Relaxed point defects in ZrNbC2 (R-3m)

Each is one defect in a periodic cell, named by the atoms that it adds and removes. Nearby atoms may have rearranged, and its site needn't be the most stable one. Unless it was free, the lattice is the bulk crystal's, which may come from another functional.

One interstitial Ne atom (C32Nb16NeZr16), relaxed in r2SCAN with the lattice free:
65
Lattice="-6.5175 -3.7629 -5.3454 0 -7.5258 5.3454 -6.5175 3.7629 5.3454" pbc="T T T"
C -8.167 -2.828 -3.976
C -6.534 -5.678 -3.945
C -4.882 -2.816 -3.945
Nb -3.257 -1.878 -2.661
C -6.501 -3.79 -1.38
Ne -9.775 -1.9 -0.681
Zr -4.892 -8.457 0.004
Zr -6.495 -5.681 0.004
Zr -4.86 -2.849 0.004
Zr -1.654 -2.849 0.004
Zr -6.499 -0.009 0.003
Zr -0.015 -0.009 0.003
Zr -7.991 -2.929 0.079
C -9.775 -7.569 1.369
C -6.508 -7.54 1.394
C -3.257 -7.533 1.398
C -11.427 -4.73 1.4
C -8.122 -4.73 1.4
C -4.877 -4.727 1.398
C -1.637 -4.727 1.398
C -6.497 -1.916 1.4
C -3.257 -1.908 1.394
C -8.15 0.947 1.4
C -4.865 0.935 1.369
C -9.775 -1.9 1.56
Nb -6.502 -9.384 2.687
Nb -8.102 -6.613 2.687
Nb -4.867 -6.592 2.662
Nb -1.647 -6.592 2.662
Nb -9.775 -3.763 2.689
Nb -6.497 -3.792 2.684
Nb -3.257 -3.803 2.662
Nb -0.017 -3.792 2.684
Nb -11.388 -0.968 2.689
Nb -8.161 -0.968 2.689
Nb -4.857 -0.991 2.687
Nb -1.657 -0.991 2.687
C -4.884 -8.486 3.943
C -7.989 -8.395 3.884
C -6.516 -5.66 3.943
C -3.257 -5.662 3.928
C -4.889 -2.841 3.943
C -1.625 -2.841 3.943
C -3.257 -0.198 3.884
C -9.775 -5.645 3.966
C -11.402 -2.839 3.951
C -8.147 -2.839 3.951
C -9.775 -0.02 3.951
C -6.531 -0.027 3.966
Zr -3.257 -7.556 5.3
Zr -8.139 -4.695 5.35
Zr -4.897 -4.716 5.3
Zr -1.617 -4.716 5.3
Zr -6.536 -1.918 5.35
Zr -3.257 -1.918 5.349
Zr -9.775 -7.366 5.424
Zr -9.775 -1.9 5.352
Zr -5.041 0.834 5.424
C -6.523 -3.777 6.739
Nb -3.257 -5.662 7.752
Nb -6.529 -5.621 8.033
Nb -4.929 -2.85 8.033
C -5.042 -4.632 9.23
C -8.147 -4.723 9.289
C -6.516 -1.897 9.289
